Relaxed point defects in NaB3 (P4/mbm)

Each is one defect in a periodic cell, named by the atoms that it adds and removes. Nearby atoms may have rearranged, and its site needn't be the most stable one. Unless it was free, the lattice is the bulk crystal's, which may come from another functional.

Ge in place of one B atom (B71GeNa24, charge +1), loosely relaxed in r2SCAN:
96
Lattice="6.107 -6.107 4.2459 -6.107 -6.107 -4.2459 6.107 0 -8.4917" pbc="T T T"
B -0.068 -6.203 -11.904
B 2.226 -8.203 -10.619
B 0.934 -7.01 -10.613
Ge 0.796 -4.907 -10.603
B 2.253 -3.635 -10.622
B 3.027 -9.178 -9.383
B 3.16 -2.974 -9.364
B -0.086 -6.215 -9.315
Na 5.202 -9.996 -8.546
Na 3.957 -7.028 -8.493
Na 0.819 -8.377 -8.436
Na 2.303 -5.323 -8.367
Na 5.285 -3.926 -8.43
B 3.032 -9.167 -7.601
B -0.05 -6.156 -7.579
B 6.109 -6.125 -7.602
B 3.072 -3.041 -7.602
B 4.907 -11.524 -6.365
B 3.746 -10.2 -6.364
B 1.999 -9.915 -6.366
B 4.059 -8.414 -6.366
B 2.265 -8.149 -6.364
B 8.496 -8.038 -6.368
B 5.353 -7.154 -6.366
B 0.997 -6.888 -6.36
B 7.144 -6.864 -6.367
B 5.09 -5.36 -6.366
B -1.033 -5.344 -6.352
B 0.751 -5.111 -6.38
B 6.869 -5.108 -6.37
B 3.815 -4.081 -6.368
B 8.135 -3.861 -6.373
B 2.024 -3.833 -6.383
B 4.038 -2.296 -6.352
B 2.266 -2.052 -6.368
B 5.265 -1.04 -6.363
B -0.795 -7.14 -6.34
B 3.035 -9.158 -5.129
B -0.013 -6.117 -5.125
B 6.107 -6.122 -5.133
B 3.033 -3.072 -5.132
Na -3.783 -5.273 -4.354
Na 2.198 -11.325 -4.253
Na 6.981 -8.313 -4.264
Na 3.908 -6.955 -4.251
Na 9.959 -6.903 -4.276
Na 2.199 -5.274 -4.252
Na -0.793 -3.895 -4.286
Na 5.222 -3.934 -4.257
Na 5.203 -10.005 -4.176
Na 0.846 -8.312 -4.23
Na -2.182 -7.02 -4.235
Na 8.269 -5.238 -4.232
Na 0.85 -2.172 -4.234
Na 3.806 -0.873 -4.183
B 3.049 -9.144 -3.351
B -0.003 -6.106 -3.354
B 6.112 -6.108 -3.361
B 3.039 -3.077 -3.356
B 0.795 -11.171 -2.107
B 3.826 -10.155 -2.113
B 2.052 -9.904 -2.101
B -2.083 -8.381 -2.125
B 4.076 -8.366 -2.137
B 2.282 -8.131 -2.12
B -0.799 -7.104 -2.123
B 5.343 -7.113 -2.128
B 1.006 -6.88 -2.121
B 7.122 -6.877 -2.129
B -0.987 -5.304 -2.119
B 5.093 -5.341 -2.125
B 0.78 -5.104 -2.119
B 6.869 -5.084 -2.133
B 3.824 -4.079 -2.125
B -2.165 -3.982 -2.125
B 2.036 -3.842 -2.121
B 4.059 -2.303 -2.114
B 2.285 -2.049 -2.126
B 1.043 -0.746 -2.133
B 3.094 -9.114 -0.89
B -0.002 -6.115 -0.885
B 6.126 -6.09 -0.896
B 3.04 -3.076 -0.89
Na 0.842 -2.243 -0.078
Na 0.898 -8.306 0.007
Na 3.935 -6.889 -0.034
Na 2.195 -5.274 -0.003
Na 5.256 -3.893 -0.018
B 3.165 -9.068 0.865
B 6.14 -6.07 0.879
B 3.034 -3.075 0.883
B 4.166 -8.308 2.112
B 5.382 -7.08 2.092
B 5.118 -5.31 2.109
B 3.818 -4.072 2.113
B 6.104 -6.114 3.338

Ge in place of one B atom (B71GeNa24, charge -1), loosely relaxed in r2SCAN:
96
Lattice="6.107 -6.107 4.2459 -6.107 -6.107 -4.2459 6.107 0 -8.4917" pbc="T T T"
B 0.001 -6.115 -11.853
B 2.208 -8.202 -10.633
B 0.913 -6.998 -10.628
B 2.327 -3.709 -10.619
B 3.008 -9.188 -9.398
B -0.026 -6.134 -9.381
B 3.197 -2.975 -9.371
Na 5.144 -9.998 -8.587
Na 2.193 -5.252 -8.573
Na 0.831 -8.313 -8.499
Na 3.894 -6.989 -8.472
Na 5.325 -3.92 -8.41
B 3.013 -9.183 -7.607
B 6.105 -6.153 -7.603
B -0.043 -6.137 -7.608
B 3.089 -3.056 -7.611
B 4.822 -11.64 -6.368
Ge 6.592 -10.498 -6.358
B 3.677 -10.259 -6.373
B 1.945 -9.926 -6.377
B 4.041 -8.444 -6.376
B 2.212 -8.186 -6.372
B 8.547 -8.06 -6.365
B 5.336 -7.171 -6.376
B -0.802 -7.14 -6.364
B 0.977 -6.911 -6.376
B 7.154 -6.88 -6.37
B -1.027 -5.353 -6.351
B 5.1 -5.361 -6.369
B 0.76 -5.131 -6.394
B 6.867 -5.116 -6.375
B 3.804 -4.108 -6.374
B 2.022 -3.868 -6.399
B 8.133 -3.868 -6.383
B 4.04 -2.316 -6.361
B 2.238 -2.097 -6.379
B 5.277 -1.081 -6.374
B 3.016 -9.183 -5.14
B 6.102 -6.15 -5.142
B -0.007 -6.134 -5.135
B 3.038 -3.084 -5.142
Na 2.211 -11.365 -4.259
Na 6.989 -8.352 -4.293
Na -2.237 -6.967 -4.261
Na 3.922 -7.002 -4.273
Na 10.031 -6.923 -4.256
Na 2.201 -5.295 -4.268
Na -0.778 -3.922 -4.292
Na 5.247 -3.927 -4.262
Na 0.842 -8.318 -4.228
Na 8.285 -5.281 -4.246
Na -3.899 -5.213 -4.162
Na 0.852 -2.18 -4.226
Na 3.874 -0.892 -4.237
Na 5.143 -10.034 -4.138
B 0.001 -6.13 -3.355
B 6.103 -6.132 -3.369
B 3.036 -3.087 -3.365
B 3.029 -9.162 -3.344
B 0.82 -11.174 -2.106
B 3.823 -10.174 -2.105
B 2.059 -9.926 -2.082
B -2.088 -8.38 -2.132
B 4.071 -8.385 -2.141
B 2.278 -8.159 -2.103
B -0.802 -7.118 -2.125
B 5.326 -7.132 -2.131
B 1.007 -6.913 -2.115
B 7.101 -6.913 -2.139
B 5.082 -5.361 -2.136
B -0.95 -5.302 -2.117
B 0.804 -5.137 -2.124
B 6.851 -5.106 -2.144
B 3.826 -4.084 -2.132
B -2.086 -3.967 -2.127
B 2.042 -3.861 -2.125
B 4.058 -2.309 -2.128
B 2.281 -2.062 -2.132
B 1.056 -0.739 -2.133
B 3.111 -9.133 -0.88
B 0.001 -6.138 -0.887
B 6.122 -6.105 -0.903
B 3.04 -3.08 -0.898
Na 0.845 -2.17 -0.055
Na 0.89 -8.349 0.043
Na 3.956 -6.905 -0.015
Na 2.191 -5.285 0.001
Na 5.252 -3.895 -0.033
B 3.198 -9.067 0.878
B 6.153 -6.07 0.878
B 3.025 -3.076 0.873
B 4.224 -8.308 2.116
B 5.406 -7.064 2.112
B 5.143 -5.295 2.097
B 3.836 -4.06 2.092
B 6.125 -6.076 3.353
